Relaxed structures: Fm-3m Li2O(111) on R-3c Al2O3(0001)

7 cells of Li2O(111) on 3 of Al2O3(0001), with [2-31] along [10-10]; the film is strained by −3.7% and −3.7% in the plane and +1.9% along its normal. The learned potential PET-MAD placed the film on the substrate, for up to three pairs of terminations. DFT then relaxed up to 6 Å on each side of the interface, with the rest of the substrate held and the rest of the film rigid, and the same atoms of each slab alone.

The interface (48 Al, 98 Li and 121 O atoms), relaxed in r2SCAN+rVV10:
267
Lattice="0 8.2256 0 -7.1236 -4.1128 0 0 0 48" pbc="T T F"
Al -2.374 -1.37 6.556
Al -4.748 2.742 6.556
Al 0.001 2.742 6.556
O -6.32 -2.845 6.749
O -4.053 -1.332 6.748
O -6.249 0.062 6.748
O -1.5 0.062 6.748
O -3.945 1.268 6.749
O -6.427 2.781 6.748
O -1.678 2.781 6.748
O -3.874 4.175 6.748
O -1.571 5.381 6.749
Al -2.374 1.37 7.631
Al -4.749 5.483 7.631
Al 0 5.483 7.631
Al -4.749 0 7.895
Al 0 0 7.895
Al -2.374 4.112 7.895
O -5.489 -1.463 8.895
O -3.112 0.089 8.895
O -5.646 1.371 8.896
O -0.896 1.371 8.896
O -3.115 2.649 8.895
O -5.486 4.202 8.895
O -0.737 4.202 8.895
O -3.271 5.484 8.896
O -0.74 6.762 8.895
Al -4.749 2.741 9.77
Al 0 2.741 9.77
Al -2.374 6.854 9.77
Al -4.749 -2.742 10.227
Al -2.375 1.371 10.227
Al 0 5.484 10.227
O -6.396 -2.631 11.072
O -3.829 -1.371 11.072
O -6.396 -0.111 11.072
O -1.647 -0.111 11.072
O -4.022 1.482 11.072
O -6.203 2.742 11.072
O -1.454 2.742 11.072
O -4.022 4.001 11.072
O -1.647 5.595 11.072
Al -4.749 0 11.91
Al 0 0 11.91
Al -2.374 4.113 11.91
Al -2.374 -1.371 12.393
Al -4.749 2.742 12.393
Al 0 2.742 12.393
O -5.476 -1.259 13.231
O -3.295 0 13.231
O -5.476 1.26 13.231
O -0.727 1.259 13.231
O -3.102 2.853 13.231
O -5.669 4.113 13.231
O -0.92 4.113 13.231
O -3.102 5.372 13.231
O -0.727 6.966 13.231
Al -4.749 -2.742 14.069
Al -2.374 1.371 14.069
Al 0 5.484 14.069
Al -4.749 0 14.552
Al 0 0 14.552
Al -2.374 4.113 14.552
O -6.203 -2.742 15.39
O -4.022 -1.482 15.39
O -6.396 0.111 15.39
O -1.647 0.111 15.39
O -3.829 1.371 15.39
O -6.396 2.63 15.39
O -1.647 2.631 15.39
O -4.022 4.224 15.39
O -1.454 5.484 15.39
Al -2.374 -1.371 16.228
Al -4.749 2.742 16.228
Al 0 2.742 16.228
Al -4.749 -2.742 16.71
Al -2.374 1.371 16.71
Al 0 5.484 16.71
O -5.669 -1.371 17.549
O -3.102 -0.111 17.549
O -5.476 1.482 17.549
O -0.727 1.482 17.549
O -3.295 2.742 17.549
O -5.476 4.001 17.549
O -0.727 4.001 17.549
O -3.102 5.595 17.549
O -0.92 6.855 17.549
Al -2.374 4.113 18.339
Al -4.749 0 18.427
Al 0 0 18.38
Al -7.114 -1.361 18.868
Al -2.388 -1.367 18.868
Al -4.745 2.728 18.868
O -6.389 -2.842 19.734
O -1.468 0.001 19.734
O -6.391 2.841 19.734
O -1.635 2.829 19.661
O -3.857 4.114 19.661
O -1.633 5.396 19.661
O -4.036 -1.265 19.758
O -6.202 0.015 19.758
O -4.01 1.25 19.758
Al -2.35 1.36 20.639
Al -4.771 5.468 20.64
Al -0.003 5.511 20.64
Al -2.375 4.113 20.858
Al 0 0 21.01
Al -4.749 0 21.107
O -2.993 2.676 21.751
O -0.822 4.296 21.752
O -3.31 5.366 21.751
O -0.85 1.341 21.912
O -5.537 4.178 21.912
O -0.737 6.819 21.912
O -5.523 -1.397 22.034
O -3.152 0.028 22.034
O -5.572 1.369 22.034
Al -4.58 2.799 22.432
Al -0.134 2.86 22.432
Al -2.41 6.68 22.432
Li -2.27 1.559 23.267
Li -4.639 5.299 23.267
Li -0.216 5.481 23.268
Li 0 0 23.851
O -3.985 2.821 24.129
O -0.45 3.364 24.129
Li -2.375 4.113 24.114
O -2.688 6.154 24.129
Li -5.737 -1.165 24.166
Li -3.246 -0.273 24.166
Li -5.265 1.438 24.165
O -5.725 -2.902 24.816
O -1.748 0.606 24.816
O -6.774 2.296 24.816
O -4.749 0 25.058
Li -0.381 1.787 25.232
Li -5.385 3.549 25.232
Li -1.358 7.002 25.232
Li -4.281 -1.841 25.496
Li -6.577 0.515 25.497
Li -3.389 1.326 25.496
Li -5.8 -2.95 26.736
Li -1.669 0.565 26.736
Li -6.779 2.385 26.737
Li -4.749 0 26.858
Li -3.702 3.033 26.953
Li -0.776 3.503 26.953
Li -2.647 5.803 26.953
O -4.364 -1.786 27.496
O -6.489 0.56 27.496
O -3.395 1.227 27.496
O -0.352 1.771 27.483
O -5.414 3.532 27.483
O -1.358 7.036 27.483
O -2.375 4.113 27.589
Li -6.095 -1.204 28.149
Li -3.033 -0.563 28.15
Li 0 0 28.144
Li -5.119 1.768 28.15
Li -2.036 2.305 28.214
Li -4.11 4.724 28.214
Li -0.978 5.31 28.214
Li -4.41 -1.763 29.519
Li -6.445 0.588 29.519
Li -3.392 1.175 29.519
Li -0.339 1.763 29.519
Li -5.428 3.525 29.519
Li -2.374 4.113 29.519
Li -1.357 7.05 29.519
O -6.106 -1.174 30.196
O -3.054 -0.587 30.196
O -0.001 0.001 30.196
O -5.089 1.763 30.196
O -2.036 2.351 30.196
O -4.071 4.701 30.196
O -1.018 5.289 30.196
Li -5.767 -2.938 30.871
Li -4.75 0 30.871
Li -1.697 0.587 30.871
Li -6.785 2.35 30.871
Li -3.732 2.937 30.871
Li -0.679 3.525 30.871
Li -2.714 5.875 30.871
Li -6.106 -1.175 32.204
Li -3.053 -0.588 32.204
Li 0 0 32.204
Li -5.088 1.763 32.204
Li -2.035 2.35 32.204
Li -4.071 4.7 32.204
Li -1.018 5.288 32.204
O -5.767 -2.937 32.881
O -4.75 0.001 32.881
O -1.697 0.588 32.881
O -6.785 2.351 32.881
O -3.732 2.938 32.881
O -0.679 3.526 32.881
O -2.714 5.876 32.881
Li -4.41 -1.763 33.557
Li -6.446 0.587 33.557
Li -3.393 1.175 33.557
Li -0.34 1.762 33.557
Li -5.428 3.525 33.557
Li -2.375 4.112 33.557
Li -1.358 7.05 33.557
Li -5.767 -2.938 34.89
Li -4.749 0 34.89
Li -1.696 0.588 34.89
Li -6.784 2.35 34.89
Li -3.731 2.938 34.89
Li -0.678 3.525 34.89
Li -2.714 5.875 34.89
O -4.41 -1.762 35.567
O -6.446 0.588 35.567
O -3.393 1.176 35.567
O -0.34 1.763 35.567
O -5.428 3.526 35.567
O -2.375 4.114 35.567
O -1.358 7.051 35.567
Li -6.106 -1.176 36.242
Li -3.054 -0.588 36.242
Li -0.001 0 36.242
Li -5.089 1.762 36.242
Li -2.036 2.35 36.242
Li -4.071 4.7 36.242
Li -1.018 5.287 36.242
Li -4.409 -1.764 37.556
Li -6.444 0.586 37.556
Li -3.391 1.173 37.556
Li -0.338 1.761 37.556
Li -5.426 3.524 37.556
Li -2.373 4.111 37.556
Li -1.356 7.049 37.556
O -6.107 -1.179 38.217
O -3.054 -0.591 38.217
O -5.089 1.759 38.217
O -2.036 2.346 38.217
O -4.072 4.697 38.217
O -1.019 5.284 38.217
O -0.001 8.222 38.217
Li -5.765 -2.94 38.894
Li -4.748 -0.002 38.894
Li -1.695 0.585 38.894
Li -6.783 2.348 38.894
Li -3.73 2.935 38.894
Li -0.677 3.523 38.894
Li -2.712 5.873 38.894
Li -6.106 -1.179 40.219
Li -3.053 -0.591 40.219
Li -5.088 1.759 40.219
Li -2.035 2.346 40.219
Li -4.071 4.697 40.219
Li -1.018 5.284 40.219
Li 0 8.222 40.219
O -5.767 -2.941 40.894
O -4.75 -0.003 40.894
O -1.697 0.585 40.894
O -6.785 2.347 40.894
O -3.732 2.935 40.894
O -0.679 3.522 40.894
O -2.714 5.872 40.894
Li -4.409 -1.767 41.551
Li -6.444 0.584 41.551
Li -3.391 1.171 41.551
Li -0.338 1.759 41.551
Li -5.427 3.521 41.551
Li -2.374 4.109 41.551
Li -1.356 7.046 41.551

The strained slab of Fm-3m Li2O(111) alone (98 Li and 49 O atoms), relaxed in r2SCAN+rVV10:
147
Lattice="0 8.2256 0 -7.1236 -4.1128 0 0 0 30.72" pbc="T T F"
Li -6.106 -1.175 6.657
Li -3.054 -0.587 6.657
Li -0.001 0 6.657
Li -5.089 1.763 6.657
Li -2.036 2.35 6.658
Li -4.071 4.701 6.657
Li -1.018 5.288 6.657
O -5.767 -2.937 7.314
O -4.75 0 7.314
O -1.697 0.588 7.314
O -6.785 2.351 7.313
O -3.732 2.938 7.314
O -0.679 3.525 7.314
O -2.714 5.876 7.313
Li -4.41 -1.762 7.993
Li -6.446 0.588 7.993
Li -3.393 1.175 7.993
Li -0.34 1.763 7.993
Li -5.428 3.526 7.992
Li -2.375 4.113 7.992
Li -1.358 7.051 7.992
Li -5.768 -2.937 9.326
Li -4.75 0.001 9.325
Li -1.697 0.588 9.326
Li -6.785 2.351 9.326
Li -3.732 2.939 9.326
Li -0.68 3.526 9.326
Li -2.714 5.876 9.326
O -4.411 -1.762 10.001
O -6.446 0.588 10.001
O -3.393 1.176 10.001
O -0.34 1.763 10.001
O -5.429 3.526 10.001
O -2.376 4.114 10.001
O -1.358 7.051 10.001
Li -6.107 -1.174 10.676
Li -3.054 -0.587 10.676
Li -0.001 0.001 10.677
Li -5.09 1.763 10.676
Li -2.037 2.351 10.676
Li -4.072 4.701 10.676
Li -1.019 5.289 10.676
Li -4.411 -1.761 12.001
Li -6.447 0.589 12.001
Li -3.394 1.176 12.001
Li -0.341 1.764 12.001
Li -5.429 3.526 12.001
Li -2.376 4.114 12.001
Li -1.358 7.052 12.001
O -6.108 -1.173 12.677
O -3.055 -0.586 12.677
O -0.002 0.002 12.677
O -5.09 1.764 12.677
O -2.037 2.352 12.677
O -4.073 4.702 12.677
O -1.02 5.29 12.677
Li -5.769 -2.937 13.353
Li -4.751 0.001 13.353
Li -1.698 0.588 13.353
Li -6.786 2.351 13.353
Li -3.733 2.938 13.353
Li -0.68 3.526 13.353
Li -2.716 5.876 13.353
Li -6.107 -1.174 14.686
Li -3.054 -0.586 14.686
Li -0.001 0.001 14.686
Li -5.09 1.764 14.686
Li -2.037 2.351 14.686
Li -4.072 4.701 14.686
Li -1.019 5.289 14.686
O -5.769 -2.936 15.363
O -4.751 0.002 15.363
O -1.698 0.589 15.363
O -6.786 2.352 15.363
O -3.733 2.94 15.363
O -0.68 3.527 15.363
O -2.716 5.877 15.363
Li -4.412 -1.762 16.038
Li -6.447 0.588 16.038
Li -3.394 1.176 16.038
Li -0.341 1.763 16.038
Li -5.429 3.526 16.038
Li -2.377 4.113 16.038
Li -1.359 7.051 16.038
Li -5.768 -2.937 17.371
Li -4.75 0.001 17.371
Li -1.698 0.589 17.371
Li -6.786 2.351 17.371
Li -3.733 2.939 17.371
Li -0.68 3.526 17.371
Li -2.715 5.877 17.371
O -4.412 -1.761 18.048
O -6.447 0.589 18.048
O -3.394 1.177 18.048
O -0.341 1.764 18.048
O -5.429 3.527 18.048
O -2.377 4.115 18.048
O -1.359 7.052 18.048
Li -6.108 -1.174 18.724
Li -3.055 -0.587 18.724
Li -0.002 0.001 18.724
Li -5.09 1.763 18.724
Li -2.037 2.351 18.724
Li -4.073 4.701 18.724
Li -1.02 5.289 18.724
Li -4.41 -1.763 20.038
Li -6.445 0.587 20.038
Li -3.392 1.175 20.038
Li -0.339 1.762 20.038
Li -5.428 3.525 20.038
Li -2.375 4.112 20.038
Li -1.357 7.05 20.038
O -6.108 -1.178 20.699
O -3.055 -0.59 20.699
O -5.091 1.76 20.699
O -2.038 2.348 20.699
O -4.073 4.698 20.699
O -1.02 5.285 20.699
O -0.003 8.223 20.699
Li -5.767 -2.939 21.376
Li -4.749 -0.001 21.376
Li -1.696 0.586 21.376
Li -6.784 2.349 21.376
Li -3.732 2.936 21.376
Li -0.679 3.524 21.376
Li -2.714 5.874 21.376
Li -6.107 -1.178 22.701
Li -3.054 -0.59 22.701
Li -5.09 1.76 22.701
Li -2.037 2.348 22.701
Li -4.072 4.698 22.701
Li -1.019 5.285 22.701
Li -0.001 8.223 22.701
O -5.769 -2.94 23.376
O -4.751 -0.002 23.376
O -1.698 0.586 23.376
O -6.786 2.348 23.376
O -3.733 2.936 23.376
O -0.68 3.523 23.376
O -2.716 5.873 23.376
Li -4.41 -1.766 24.032
Li -6.446 0.585 24.032
Li -3.393 1.172 24.032
Li -0.34 1.76 24.032
Li -5.428 3.522 24.032
Li -2.375 4.11 24.032
Li -1.357 7.048 24.032
